Relaxed structures: Rb2CrH5

One point defect at a time was put into Rb2CrH5: H vacancy (2-fold site); Cr vacancy; Rb vacancy. The perfect cell has 32 atoms. Its lattice was held, and the atoms relaxed.

Rb2CrH5 (P4/mmm), spin-polarized, not the ground state, relaxed in r2SCAN:
{"group": "P4/mmm", "cell": {"a": 6.287, "c": 3.662}, "sites": [["Cr", "1a", 0, 0, 0], ["H", "1b", 0, 0, 0.5], ["H", "4j", 0.1954, 0.1954, 0], ["Rb", "2e", 0, 0.5, 0.5]]}

A neutral H vacancy (2-fold site) in Rb2CrH5 (P4/mmm), 32-atom cell, spin-polarized, not the ground state, relaxed in r2SCAN:
{"group": "I4/mmm", "cell": {"a": 8.891, "c": 14.647}, "sites": [["Cr", "4e", 0, 0, 0.1251], ["Cr", "4e", 0, 0, 0.3729], ["H", "2a", 0, 0, 0], ["H", "4e", 0, 0, 0.2483], ["H", "16n", 0, 0.1956, 0.1257], ["H", "16n", 0, 0.1961, 0.3788], ["Rb", "8f", 0.25, 0.25, 0.25], ["Rb", "8h", 0.2462, 0.2462, 0]]}

A neutral H vacancy (2-fold site) in Rb2CrH5 (P4/mmm), 32-atom cell, spin-polarized, not the ground state, relaxed in PBEsol:
{"group": "I4/mmm", "cell": {"a": 8.789, "c": 14.473}, "sites": [["Cr", "4e", 0, 0, 0.1251], ["Cr", "4e", 0, 0, 0.3733], ["H", "2a", 0, 0, 0], ["H", "4e", 0, 0, 0.2488], ["H", "16n", 0, 0.1967, 0.126], ["H", "16n", 0, 0.1971, 0.3788], ["Rb", "8f", 0.25, 0.25, 0.25], ["Rb", "8h", 0.2462, 0.2462, 0]]}

A neutral H vacancy (2-fold site) in Rb2CrH5 (P4/mmm), 32-atom cell, spin-polarized, not the ground state, relaxed in r2SCAN+rVV10:
{"group": "I4/mmm", "cell": {"a": 8.815, "c": 14.573}, "sites": [["Cr", "4e", 0, 0, 0.1254], ["Cr", "4e", 0, 0, 0.3739], ["H", "2a", 0, 0, 0], ["H", "4e", 0, 0, 0.2489], ["H", "16n", 0, 0.1972, 0.126], ["H", "16n", 0, 0.1978, 0.3792], ["Rb", "8f", 0.25, 0.25, 0.25], ["Rb", "8h", 0.2461, 0.2461, 0]]}

A neutral Cr vacancy in Rb2CrH5 (P4/mmm), 32-atom cell, spin-polarized, not the ground state, relaxed in r2SCAN:
31
Lattice="6.287 6.287 0 6.287 -6.287 0 0 6.287 -7.3235" pbc="T T T"
H 10.607 4.539 -7.312
H 1.93 4.559 -7.312
H 1.4 5.092 -7.312
H 11.136 5.074 -7.312
H 4.99 5.227 -7.312
H 7.558 5.225 -7.312
Cr 6.275 6.508 -7.312
H 4.995 7.792 -7.312
H 7.557 7.791 -7.312
H 6.273 0.224 -5.601
Rb 6.272 3.49 -5.414
Rb 3.267 6.533 -5.402
Rb 9.283 6.53 -5.401
Rb 6.277 9.507 -5.388
H 6.275 6.512 -5.288
H 5.023 -1.028 -3.785
H 7.526 -1.027 -3.786
Cr 6.275 0.221 -3.827
H 5.026 1.472 -3.791
H 7.523 1.472 -3.792
H 5.023 5.259 -3.515
H 7.526 5.26 -3.515
Cr 6.275 6.508 -3.474
H 5.026 7.759 -3.51
H 7.523 7.759 -3.508
H 6.275 0.225 -2.012
Rb 6.272 -2.797 -1.887
Rb 3.267 0.246 -1.899
Rb 9.283 0.243 -1.899
Rb 6.277 3.22 -1.913
H 6.273 6.511 -1.7

A neutral Cr vacancy in Rb2CrH5 (P4/mmm), 32-atom cell, spin-polarized, not the ground state, relaxed in PBEsol:
31
Lattice="6.2147 6.2147 0 6.2147 -6.2147 0 0 6.2147 -7.2367" pbc="T T T"
H 1.819 4.573 -7.226
H 10.575 4.567 -7.226
H 1.27 5.125 -7.226
H 11.124 5.118 -7.226
H 4.944 5.164 -7.226
H 7.463 5.166 -7.226
Cr 6.203 6.422 -7.226
H 4.947 7.68 -7.226
H 7.457 7.681 -7.226
H 6.201 0.189 -5.504
Rb 6.204 3.423 -5.355
Rb 3.209 6.44 -5.345
H 6.203 6.428 -5.311
Rb 9.196 6.443 -5.345
Rb 6.202 9.411 -5.335
H 4.962 -1.03 -3.702
H 7.443 -1.03 -3.703
Cr 6.202 0.207 -3.742
H 4.965 1.447 -3.714
H 7.44 1.447 -3.715
H 4.962 5.185 -3.512
H 7.443 5.185 -3.512
Cr 6.202 6.421 -3.473
H 4.965 7.662 -3.5
H 7.44 7.662 -3.499
Rb 6.204 -2.792 -1.86
Rb 3.209 0.226 -1.869
H 6.203 0.214 -1.904
Rb 9.196 0.228 -1.869
Rb 6.202 3.196 -1.88
H 6.201 6.404 -1.711

A neutral Cr vacancy in Rb2CrH5 (P4/mmm), 32-atom cell, spin-polarized, not the ground state, relaxed in r2SCAN+rVV10:
31
Lattice="6.2329 6.2329 0 6.2329 -6.2329 0 0 6.2329 -7.2867" pbc="T T T"
H 1.91 4.515 -7.275
H 10.53 4.511 -7.275
H 11.062 5.046 -7.275
H 1.377 5.05 -7.275
H 4.939 5.176 -7.275
H 7.5 5.174 -7.275
Cr 6.22 6.452 -7.275
H 4.945 7.733 -7.275
H 7.497 7.731 -7.275
H 6.22 0.219 -5.558
Rb 6.218 3.434 -5.399
Rb 3.213 6.479 -5.384
Rb 9.227 6.476 -5.384
Rb 6.222 9.446 -5.367
H 6.22 6.455 -5.303
Cr 6.22 0.217 -3.781
H 4.969 -1.03 -3.741
H 7.471 -1.029 -3.741
H 4.973 1.467 -3.748
H 7.467 1.467 -3.748
H 4.969 5.203 -3.523
H 7.471 5.203 -3.523
Cr 6.22 6.45 -3.483
H 4.973 7.7 -3.516
H 7.467 7.7 -3.516
H 6.22 0.222 -1.961
Rb 6.218 -2.799 -1.865
Rb 3.213 0.246 -1.88
Rb 9.227 0.243 -1.88
Rb 6.222 3.213 -1.897
H 6.22 6.452 -1.706

A neutral Rb vacancy in Rb2CrH5 (P4/mmm), 32-atom cell, spin-polarized, not the ground state, relaxed in r2SCAN:
{"group": "Fmmm", "cell": {"a": 12.574, "b": 12.574, "c": 14.647}, "sites": [["Cr", "16n", 0.2472, 0, 0.1243], ["H", "8d", 0.25, 0, 0.25], ["H", "8g", 0.2408, 0, 0], ["H", "32p", 0.1462, 0.0923, 0.1291], ["H", "32p", 0.1663, 0.1047, 0.373], ["Rb", "4a", 0, 0, 0], ["Rb", "8e", 0.25, 0.25, 0], ["Rb", "8f", 0.25, 0.25, 0.25], ["Rb", "8i", 0, 0, 0.2709]]}

A neutral Rb vacancy in Rb2CrH5 (P4/mmm), 32-atom cell, spin-polarized, not the ground state, relaxed in PBEsol:
{"group": "Fmmm", "cell": {"a": 12.429, "b": 12.429, "c": 14.473}, "sites": [["Cr", "16n", 0.2482, 0, 0.1238], ["H", "8d", 0.25, 0, 0.25], ["H", "8g", 0.2374, 0, 0], ["H", "32p", 0.1455, 0.0912, 0.1304], ["H", "32p", 0.1666, 0.107, 0.3722], ["Rb", "4a", 0, 0, 0], ["Rb", "8e", 0.25, 0.25, 0], ["Rb", "8f", 0.25, 0.25, 0.25], ["Rb", "8i", 0, 0, 0.2718]]}

A neutral Rb vacancy in Rb2CrH5 (P4/mmm), 32-atom cell, spin-polarized, not the ground state, relaxed in r2SCAN+rVV10:
{"group": "Fmmm", "cell": {"a": 12.466, "b": 12.466, "c": 14.573}, "sites": [["Cr", "16n", 0.2477, 0, 0.1241], ["H", "8d", 0.25, 0, 0.25], ["H", "8g", 0.2407, 0, 0], ["H", "32p", 0.146, 0.0933, 0.1289], ["H", "32p", 0.1645, 0.1052, 0.3732], ["Rb", "4a", 0, 0, 0], ["Rb", "8e", 0.25, 0.25, 0], ["Rb", "8f", 0.25, 0.25, 0.25], ["Rb", "8i", 0, 0, 0.2696]]}
